Relaxed structures from a DFT study of Si substituting for Cu at the Σ5 (310)[001] symmetric tilt grain boundary in θ-CuAl2

They can include metastable forms and reference structures, such as a clean host or a free molecule. Learned potentials proposed many of the starting structures, and made any amorphous part.

A slab (Al112Cu55Si), relaxed in r2SCAN with the first 28 atoms held:
168
Lattice="9.5995 0 0 -2.3999 9.4891 0 0 0 38.23" pbc="T T F"
Cu -1.171 4.779 16.171
Cu 1.175 4.779 16.171
Cu 3.628 4.779 16.171
Cu 5.974 4.779 16.171
Al 2.402 2.585 16.505
Al 7.201 2.585 16.505
Al 0.002 8.845 16.641
Al 4.801 8.845 16.641
Al 0.002 6.408 18.136
Al 4.801 6.408 18.136
Cu 1.198 1.093 18.152
Cu 3.605 1.093 18.152
Cu 5.998 1.093 18.152
Cu 8.405 1.093 18.152
Al 0.002 3.423 18.158
Al 4.801 3.423 18.158
Al 2.402 5.254 18.166
Al 7.201 5.254 18.166
Al 2.402 8.339 18.163
Al 7.201 8.339 18.163
Al 0.002 8.835 19.67
Al 4.801 8.835 19.67
Al 2.402 2.576 19.808
Al 7.201 2.576 19.808
Cu -1.171 4.767 20.154
Cu 1.176 4.767 20.154
Cu 3.628 4.767 20.154
Cu 5.975 4.767 20.154
Al 2.411 0.142 6.517
Al 7.211 0.14 6.517
Al 0.005 6.916 6.589
Al 4.805 6.915 6.59
Cu -1.18 4.747 6.792
Cu 1.2 4.749 6.79
Cu 3.62 4.747 6.792
Cu 6 4.749 6.791
Al 2.412 8.762 7.139
Al 7.212 8.762 7.139
Al 0.011 2.616 7.182
Al 4.81 2.616 7.183
Al 2.408 3.213 8.348
Al 7.208 3.213 8.349
Al 2.412 6.341 8.287
Al 7.212 6.341 8.287
Cu 1.214 0.978 8.628
Cu 3.604 0.978 8.628
Cu 6.013 0.978 8.628
Cu 8.404 0.978 8.627
Al 0.015 5.065 9.022
Al 4.815 5.065 9.023
Al 0.01 8.247 8.976
Al 4.811 8.247 8.976
Al 0.003 2.603 10.167
Al 4.803 2.603 10.167
Al 2.41 8.93 10.277
Al 7.21 8.93 10.277
Cu -1.19 6.697 10.547
Cu 1.216 6.697 10.547
Cu 3.61 6.697 10.547
Cu 6.016 6.698 10.548
Al 2.412 4.451 10.759
Al 7.211 4.45 10.759
Al 2.406 1.224 10.88
Al 7.206 1.224 10.88
Al 0.007 5.126 12.141
Al 4.807 5.127 12.141
Al 0.008 8.323 12.115
Al 4.808 8.323 12.116
Cu 1.205 2.885 12.399
Cu 3.602 2.885 12.404
Cu 6.005 2.884 12.4
Cu 8.402 2.885 12.404
Al 0.004 0.637 12.689
Al 4.803 0.637 12.689
Al 2.411 6.974 12.778
Al 7.211 6.973 12.778
Al 2.399 4.539 13.943
Al 7.199 4.539 13.943
Al 7.202 1.35 14.066
Al 2.402 1.35 14.065
Cu -1.194 8.602 14.369
Cu 1.2 8.6 14.368
Cu 3.606 8.601 14.37
Cu 6 8.599 14.369
Al 0.002 6.338 14.539
Al 4.802 6.338 14.539
Al 0.003 3.156 14.627
Al 4.803 3.155 14.628
Al -0.001 0.771 15.908
Al 4.799 0.77 15.908
Al 2.4 6.983 15.892
Al 7.202 6.983 15.893
Al 0 0.749 20.407
Al 4.8 0.753 20.407
Al 2.398 6.972 20.432
Al 7.2 6.973 20.434
Al 0 3.138 21.679
Al 4.803 3.142 21.683
Al 0.001 6.32 21.792
Al 4.801 6.321 21.79
Cu 3.604 8.583 21.946
Cu -1.195 8.582 21.957
Cu 1.196 8.585 21.951
Cu 5.997 8.582 21.954
Al 2.399 1.33 22.246
Al 7.199 1.328 22.245
Al 2.398 4.526 22.38
Al 7.197 4.523 22.381
Al 0.002 0.615 23.634
Al 4.801 0.612 23.629
Al 2.4 6.959 23.551
Al 7.206 6.956 23.561
Cu 1.201 2.86 23.896
Cu 3.599 2.859 23.9
Cu 6 2.855 23.901
Cu 8.398 2.858 23.897
Al -0.009 5.101 24.183
Al 4.804 5.102 24.177
Al -0.003 8.305 24.215
Al 4.803 8.302 24.208
Al 2.404 1.216 25.438
Al 7.209 1.213 25.439
Al 2.398 4.432 25.524
Al 7.205 4.41 25.548
Cu -1.199 6.667 25.816
Cu 1.191 6.68 25.782
Cu 3.603 6.676 25.789
Cu 6.006 6.679 25.801
Al 2.406 8.912 26.044
Al 0.001 2.6 26.127
Al 4.805 2.586 26.134
Al 7.204 8.91 26.052
Al 0.017 5.003 27.343
Al 4.81 5.008 27.274
Al 4.803 8.21 27.448
Al 0.005 8.223 27.454
Cu 6.021 0.945 27.675
Cu 1.209 0.96 27.681
Cu 3.606 0.975 27.69
Cu 8.403 0.971 27.684
Al 2.393 3.178 27.895
Al 7.188 3.206 27.964
Al 2.366 6.442 27.989
Al 7.191 6.367 28.051
Al 2.419 8.833 29.232
Al 7.218 8.832 29.206
Al 4.836 2.446 29.291
Al 0.02 2.534 29.254
Cu 5.949 4.742 29.61
Cu -1.187 4.751 29.592
Cu 1.257 4.753 29.597
Si 3.607 4.767 29.599
Al 2.412 0.651 29.949
Al 0.04 6.983 29.869
Al 4.82 7.053 29.889
Al 7.223 0.64 29.963
Al 7.212 6.401 31.02
Al 7.2 3.052 31.094
Al 2.38 3.02 31.238
Al 2.393 6.352 31.224
Cu -1.184 8.524 31.428
Cu 1.224 8.534 31.44
Cu 3.611 8.49 31.466
Cu 6.04 8.535 31.452
Al 0.016 1.212 31.644
Al 4.882 1.178 31.687
Al -0.001 3.945 31.707
Al 4.801 3.895 31.818
